Relaxed structures from a DFT study of C2H5 adsorbed on N-terminated ε-TaN(10-11)

They can include metastable forms and reference structures, such as a clean host or a free molecule. Learned potentials proposed many of the starting structures, and made any amorphous part.

A slab (C2H5N48Ta48), relaxed in rev-vdW-DF2 with the first 56 atoms held:
103
Lattice="10.7408 0 0 0 10.4199 0 0 0 25" pbc="T T F"
N 3.712 1.023 6
N 9.083 3.628 6
N 3.712 6.233 6
N 9.083 8.838 6
Ta 5.541 0 6.553
Ta 0.17 2.605 6.553
Ta 5.541 5.21 6.553
Ta 0.17 7.815 6.553
Ta 2.224 0 6.961
N 7.594 0.559 6.961
Ta 7.594 2.605 6.961
N 2.224 3.164 6.961
Ta 2.224 5.21 6.961
N 7.594 5.769 6.961
Ta 7.594 7.815 6.961
N 2.224 8.374 6.961
Ta 9.648 0 7.369
Ta 4.277 2.605 7.369
Ta 9.648 5.21 7.369
Ta 4.277 7.815 7.369
N 0.735 1.023 7.922
N 6.106 3.628 7.922
N 0.735 6.233 7.922
N 6.106 8.838 7.922
N 5.292 1.023 8.447
N 10.662 3.628 8.447
N 5.292 6.233 8.447
N 10.662 8.838 8.447
Ta 7.12 0 9
Ta 1.75 2.605 9
Ta 7.12 5.21 9
Ta 1.75 7.815 9
Ta 3.803 0 9.408
N 9.174 0.559 9.408
Ta 9.174 2.605 9.408
N 3.803 3.164 9.408
Ta 3.803 5.21 9.408
N 9.174 5.769 9.408
Ta 9.174 7.815 9.408
N 3.803 8.374 9.408
Ta 0.486 0 9.816
Ta 5.857 2.605 9.816
Ta 0.486 5.21 9.816
Ta 5.857 7.815 9.816
N 2.315 1.023 10.369
N 7.685 3.628 10.369
N 2.315 6.233 10.369
N 7.685 8.838 10.369
N 6.872 1.023 10.894
N 1.501 3.628 10.894
N 6.872 6.233 10.894
N 1.501 8.838 10.894
Ta 8.7 0 11.447
Ta 3.33 2.605 11.447
Ta 8.7 5.21 11.447
Ta 3.33 7.815 11.447
Ta 0.02 2.59 11.847
Ta 5.389 5.197 11.847
N 0.018 0.55 11.86
N 5.384 3.156 11.852
N 0.007 5.757 11.855
Ta 0.017 7.799 11.853
N 5.369 8.367 11.869
Ta 5.391 10.406 11.851
Ta 2.078 0 12.275
Ta 7.44 2.61 12.261
Ta 2.062 5.204 12.263
Ta 7.422 7.812 12.276
N 3.905 1.024 12.79
N 9.277 3.625 12.791
N 3.907 6.232 12.799
N 9.269 8.837 12.799
N 8.42 1.01 13.319
N 3.046 3.606 13.319
N 8.411 6.213 13.338
N 3.03 8.801 13.4
Ta 10.35 0.025 13.932
Ta 4.979 2.603 13.923
Ta 10.342 5.221 13.935
Ta 4.948 7.811 13.945
Ta 6.897 0.005 14.251
N 1.615 0.606 14.293
Ta 1.502 2.613 14.269
N 7.011 3.191 14.31
Ta 6.871 5.192 14.267
N 1.627 5.774 14.32
Ta 1.459 7.781 14.25
N 6.988 8.406 14.332
Ta 3.701 0.047 14.649
Ta 9.101 2.633 14.595
Ta 3.73 5.204 14.585
Ta 9.094 7.853 14.6
N 5.428 0.993 15.121
N 0.001 3.578 15.161
N 5.375 6.146 15.158
N 0 8.793 15.162
C 4.423 8.924 16.21
H 4.172 7.86 16.33
H 3.085 0.348 16.583
H 5.436 9.092 16.594
C 3.404 9.742 17.01
H 2.451 9.22 17.169
H 3.819 10.079 17.97

A slab (C2H5N48Ta48), relaxed in rev-vdW-DF2 with the first 56 atoms held:
103
Lattice="10.7408 0 0 0 10.4199 0 0 0 25" pbc="T T F"
N 3.712 1.023 6
N 9.083 3.628 6
N 3.712 6.233 6
N 9.083 8.838 6
Ta 5.541 0 6.553
Ta 0.17 2.605 6.553
Ta 5.541 5.21 6.553
Ta 0.17 7.815 6.553
Ta 2.224 0 6.961
N 7.594 0.559 6.961
Ta 7.594 2.605 6.961
N 2.224 3.164 6.961
Ta 2.224 5.21 6.961
N 7.594 5.769 6.961
Ta 7.594 7.815 6.961
N 2.224 8.374 6.961
Ta 9.648 0 7.369
Ta 4.277 2.605 7.369
Ta 9.648 5.21 7.369
Ta 4.277 7.815 7.369
N 0.735 1.023 7.922
N 6.106 3.628 7.922
N 0.735 6.233 7.922
N 6.106 8.838 7.922
N 5.292 1.023 8.447
N 10.662 3.628 8.447
N 5.292 6.233 8.447
N 10.662 8.838 8.447
Ta 7.12 0 9
Ta 1.75 2.605 9
Ta 7.12 5.21 9
Ta 1.75 7.815 9
Ta 3.803 0 9.408
N 9.174 0.559 9.408
Ta 9.174 2.605 9.408
N 3.803 3.164 9.408
Ta 3.803 5.21 9.408
N 9.174 5.769 9.408
Ta 9.174 7.815 9.408
N 3.803 8.374 9.408
Ta 0.486 0 9.816
Ta 5.857 2.605 9.816
Ta 0.486 5.21 9.816
Ta 5.857 7.815 9.816
N 2.315 1.023 10.369
N 7.685 3.628 10.369
N 2.315 6.233 10.369
N 7.685 8.838 10.369
N 6.872 1.023 10.894
N 1.501 3.628 10.894
N 6.872 6.233 10.894
N 1.501 8.838 10.894
Ta 8.7 0 11.447
Ta 3.33 2.605 11.447
Ta 8.7 5.21 11.447
Ta 3.33 7.815 11.447
Ta 0.019 2.587 11.85
N 0.005 5.767 11.85
Ta 5.385 10.41 11.844
N 0.013 0.549 11.855
N 5.379 3.155 11.855
Ta 5.396 5.196 11.857
Ta 0.009 7.811 11.852
N 5.39 8.37 11.861
Ta 7.436 2.6 12.265
Ta 2.065 5.206 12.266
Ta 7.457 7.817 12.277
Ta 2.066 10.414 12.264
N 3.899 1.021 12.793
N 9.274 3.621 12.793
N 3.904 6.228 12.796
N 9.264 8.856 12.786
N 8.411 0.998 13.332
N 3.041 3.603 13.339
N 3.044 8.81 13.334
N 8.427 6.204 13.382
Ta 4.977 2.622 13.934
Ta 10.365 5.209 13.92
Ta 4.99 7.844 13.934
Ta 10.347 10.411 13.926
Ta 6.853 0.012 14.256
N 1.629 0.576 14.315
Ta 1.492 2.588 14.266
N 7.006 3.18 14.325
Ta 6.851 5.189 14.272
N 1.635 5.794 14.325
Ta 1.483 7.803 14.253
N 6.975 8.445 14.269
Ta 3.725 0.028 14.594
Ta 9.103 2.623 14.592
Ta 3.732 5.236 14.592
Ta 9.083 7.786 14.738
N 5.36 0.983 15.16
N 0.006 3.574 15.155
N 5.365 6.193 15.151
N 0.012 8.777 15.154
C 8.32 7.366 16.742
H 7.307 6.934 16.812
H 8.177 8.43 17.053
H 9.385 5.592 17.461
C 9.289 6.662 17.703
H 10.302 7.093 17.655
H 8.952 6.737 18.752

A slab (C2H5N48Ta48), relaxed in rev-vdW-DF2 with the first 56 atoms held:
103
Lattice="10.7408 0 0 0 10.4199 0 0 0 25" pbc="T T F"
N 3.712 1.023 6
N 9.083 3.628 6
N 3.712 6.233 6
N 9.083 8.838 6
Ta 5.541 0 6.553
Ta 0.17 2.605 6.553
Ta 5.541 5.21 6.553
Ta 0.17 7.815 6.553
Ta 2.224 0 6.961
N 7.594 0.559 6.961
Ta 7.594 2.605 6.961
N 2.224 3.164 6.961
Ta 2.224 5.21 6.961
N 7.594 5.769 6.961
Ta 7.594 7.815 6.961
N 2.224 8.374 6.961
Ta 9.648 0 7.369
Ta 4.277 2.605 7.369
Ta 9.648 5.21 7.369
Ta 4.277 7.815 7.369
N 0.735 1.023 7.922
N 6.106 3.628 7.922
N 0.735 6.233 7.922
N 6.106 8.838 7.922
N 5.292 1.023 8.447
N 10.662 3.628 8.447
N 5.292 6.233 8.447
N 10.662 8.838 8.447
Ta 7.12 0 9
Ta 1.75 2.605 9
Ta 7.12 5.21 9
Ta 1.75 7.815 9
Ta 3.803 0 9.408
N 9.174 0.559 9.408
Ta 9.174 2.605 9.408
N 3.803 3.164 9.408
Ta 3.803 5.21 9.408
N 9.174 5.769 9.408
Ta 9.174 7.815 9.408
N 3.803 8.374 9.408
Ta 0.486 0 9.816
Ta 5.857 2.605 9.816
Ta 0.486 5.21 9.816
Ta 5.857 7.815 9.816
N 2.315 1.023 10.369
N 7.685 3.628 10.369
N 2.315 6.233 10.369
N 7.685 8.838 10.369
N 6.872 1.023 10.894
N 1.501 3.628 10.894
N 6.872 6.233 10.894
N 1.501 8.838 10.894
Ta 8.7 0 11.447
Ta 3.33 2.605 11.447
Ta 8.7 5.21 11.447
Ta 3.33 7.815 11.447
Ta 5.391 5.194 11.849
Ta 0.018 7.803 11.848
N 10.739 0.552 11.862
Ta 0.02 2.592 11.855
N 5.388 3.155 11.862
N 0.013 5.762 11.852
N 5.377 8.362 11.854
Ta 5.387 10.404 11.854
Ta 7.445 2.604 12.275
Ta 2.068 5.215 12.262
Ta 7.433 7.809 12.264
Ta 2.052 10.417 12.275
N 3.897 1.024 12.8
N 9.274 3.631 12.786
N 3.907 6.229 12.792
N 9.277 8.838 12.797
N 3.051 3.615 13.319
N 8.414 6.21 13.319
N 3.039 8.815 13.34
N 8.405 0.981 13.411
Ta 4.981 2.631 13.934
Ta 10.347 5.209 13.925
Ta 4.971 7.826 13.935
Ta 10.326 10.413 13.933
Ta 6.815 10.386 14.244
N 1.616 0.592 14.328
Ta 1.528 2.611 14.252
N 7.001 3.209 14.313
Ta 6.872 5.219 14.273
N 1.638 5.798 14.315
Ta 1.495 7.8 14.271
N 7 8.382 14.321
Ta 3.721 0.035 14.597
Ta 9.075 2.648 14.634
Ta 3.729 5.239 14.595
Ta 9.102 7.808 14.586
N 0.046 3.587 15.125
N 5.362 0.981 15.16
N 5.37 6.186 15.161
N 10.736 8.773 15.162
C 9.628 1.078 16.221
H 9.079 0.124 16.323
H 8.838 1.822 16.591
H 0.728 0.266 17.008
C 0.043 1.099 17.219
H 0.604 2.043 17.171
H 10.423 0.974 18.253

A slab (C2H5N48Ta48), relaxed in rev-vdW-DF2 with the first 56 atoms held:
103
Lattice="10.7408 0 0 0 10.4199 0 0 0 25" pbc="T T F"
N 3.712 1.023 6
N 9.083 3.628 6
N 3.712 6.233 6
N 9.083 8.838 6
Ta 5.541 0 6.553
Ta 0.17 2.605 6.553
Ta 5.541 5.21 6.553
Ta 0.17 7.815 6.553
Ta 2.224 0 6.961
N 7.594 0.559 6.961
Ta 7.594 2.605 6.961
N 2.224 3.164 6.961
Ta 2.224 5.21 6.961
N 7.594 5.769 6.961
Ta 7.594 7.815 6.961
N 2.224 8.374 6.961
Ta 9.648 0 7.369
Ta 4.277 2.605 7.369
Ta 9.648 5.21 7.369
Ta 4.277 7.815 7.369
N 0.735 1.023 7.922
N 6.106 3.628 7.922
N 0.735 6.233 7.922
N 6.106 8.838 7.922
N 5.292 1.023 8.447
N 10.662 3.628 8.447
N 5.292 6.233 8.447
N 10.662 8.838 8.447
Ta 7.12 0 9
Ta 1.75 2.605 9
Ta 7.12 5.21 9
Ta 1.75 7.815 9
Ta 3.803 0 9.408
N 9.174 0.559 9.408
Ta 9.174 2.605 9.408
N 3.803 3.164 9.408
Ta 3.803 5.21 9.408
N 9.174 5.769 9.408
Ta 9.174 7.815 9.408
N 3.803 8.374 9.408
Ta 0.486 0 9.816
Ta 5.857 2.605 9.816
Ta 0.486 5.21 9.816
Ta 5.857 7.815 9.816
N 2.315 1.023 10.369
N 7.685 3.628 10.369
N 2.315 6.233 10.369
N 7.685 8.838 10.369
N 6.872 1.023 10.894
N 1.501 3.628 10.894
N 6.872 6.233 10.894
N 1.501 8.838 10.894
Ta 8.7 0 11.447
Ta 3.33 2.605 11.447
Ta 8.7 5.21 11.447
Ta 3.33 7.815 11.447
Ta 0.02 2.587 11.85
N 0.005 5.767 11.85
Ta 5.385 10.41 11.845
N 0.013 0.549 11.855
N 5.379 3.155 11.855
Ta 5.396 5.196 11.857
Ta 0.009 7.811 11.852
N 5.39 8.37 11.861
Ta 7.436 2.6 12.265
Ta 2.065 5.206 12.266
Ta 7.457 7.817 12.277
Ta 2.066 10.414 12.264
N 3.9 1.021 12.793
N 9.274 3.621 12.793
N 3.904 6.228 12.796
N 9.264 8.856 12.786
N 8.411 0.998 13.332
N 3.041 3.603 13.339
N 3.044 8.81 13.334
N 8.427 6.204 13.382
Ta 4.977 2.621 13.934
Ta 10.366 5.209 13.92
Ta 4.99 7.844 13.934
Ta 10.347 10.411 13.926
Ta 6.853 0.012 14.257
N 1.629 0.576 14.315
Ta 1.492 2.588 14.266
N 7.006 3.18 14.325
Ta 6.852 5.189 14.272
N 1.635 5.794 14.325
Ta 1.483 7.803 14.253
N 6.976 8.445 14.269
Ta 3.725 0.028 14.594
Ta 9.103 2.623 14.592
Ta 3.732 5.236 14.592
Ta 9.084 7.785 14.737
N 5.36 0.983 15.16
N 0.006 3.574 15.155
N 5.365 6.193 15.151
N 0.012 8.777 15.154
C 8.327 7.356 16.742
H 7.316 6.92 16.816
H 8.183 8.418 17.06
H 9.401 5.582 17.45
H 10.316 7.084 17.641
C 9.305 6.651 17.696
H 8.975 6.723 18.747

A slab (C2H5N48Ta48), relaxed in rev-vdW-DF2 with the first 56 atoms held:
103
Lattice="10.7408 0 0 0 10.4199 0 0 0 25" pbc="T T F"
N 3.712 1.023 6
N 9.083 3.628 6
N 3.712 6.233 6
N 9.083 8.838 6
Ta 5.541 0 6.553
Ta 0.17 2.605 6.553
Ta 5.541 5.21 6.553
Ta 0.17 7.815 6.553
Ta 2.224 0 6.961
N 7.594 0.559 6.961
Ta 7.594 2.605 6.961
N 2.224 3.164 6.961
Ta 2.224 5.21 6.961
N 7.594 5.769 6.961
Ta 7.594 7.815 6.961
N 2.224 8.374 6.961
Ta 9.648 0 7.369
Ta 4.277 2.605 7.369
Ta 9.648 5.21 7.369
Ta 4.277 7.815 7.369
N 0.735 1.023 7.922
N 6.106 3.628 7.922
N 0.735 6.233 7.922
N 6.106 8.838 7.922
N 5.292 1.023 8.447
N 10.662 3.628 8.447
N 5.292 6.233 8.447
N 10.662 8.838 8.447
Ta 7.12 0 9
Ta 1.75 2.605 9
Ta 7.12 5.21 9
Ta 1.75 7.815 9
Ta 3.803 0 9.408
N 9.174 0.559 9.408
Ta 9.174 2.605 9.408
N 3.803 3.164 9.408
Ta 3.803 5.21 9.408
N 9.174 5.769 9.408
Ta 9.174 7.815 9.408
N 3.803 8.374 9.408
Ta 0.486 0 9.816
Ta 5.857 2.605 9.816
Ta 0.486 5.21 9.816
Ta 5.857 7.815 9.816
N 2.315 1.023 10.369
N 7.685 3.628 10.369
N 2.315 6.233 10.369
N 7.685 8.838 10.369
N 6.872 1.023 10.894
N 1.501 3.628 10.894
N 6.872 6.233 10.894
N 1.501 8.838 10.894
Ta 8.7 0 11.447
Ta 3.33 2.605 11.447
Ta 8.7 5.21 11.447
Ta 3.33 7.815 11.447
Ta 0.022 2.589 11.85
Ta 5.389 5.197 11.849
N 0.017 0.549 11.861
N 5.382 3.155 11.853
N 0.006 5.758 11.854
Ta 0.015 7.8 11.85
N 5.367 8.368 11.863
Ta 5.392 10.404 11.853
Ta 7.439 2.61 12.262
Ta 2.064 5.206 12.266
Ta 7.42 7.812 12.276
Ta 2.071 10.417 12.274
N 3.901 1.016 12.791
N 9.279 3.625 12.791
N 3.909 6.235 12.8
N 9.265 8.838 12.799
N 8.423 1.012 13.318
N 3.046 3.605 13.321
N 8.411 6.212 13.339
N 3.027 8.798 13.397
Ta 10.349 0.026 13.932
Ta 4.976 2.603 13.925
Ta 10.342 5.223 13.936
Ta 4.955 7.811 13.948
Ta 6.902 0.006 14.249
Ta 1.445 7.785 14.237
N 1.633 0.598 14.326
Ta 1.505 2.613 14.277
N 7.009 3.19 14.315
Ta 6.868 5.192 14.269
N 1.632 5.782 14.32
N 6.988 8.407 14.334
Ta 3.695 0.045 14.628
Ta 9.101 2.636 14.595
Ta 3.734 5.2 14.588
Ta 9.092 7.851 14.597
N 5.42 0.975 15.121
N 0.003 3.583 15.161
N 5.37 6.155 15.163
N 10.727 8.8 15.159
C 4.304 8.832 16.206
H 5.307 8.472 16.494
H 2.201 8.335 16.724
H 4.351 9.864 16.656
H 3.338 6.959 16.825
C 3.238 8.045 16.983
H 3.33 8.216 18.071
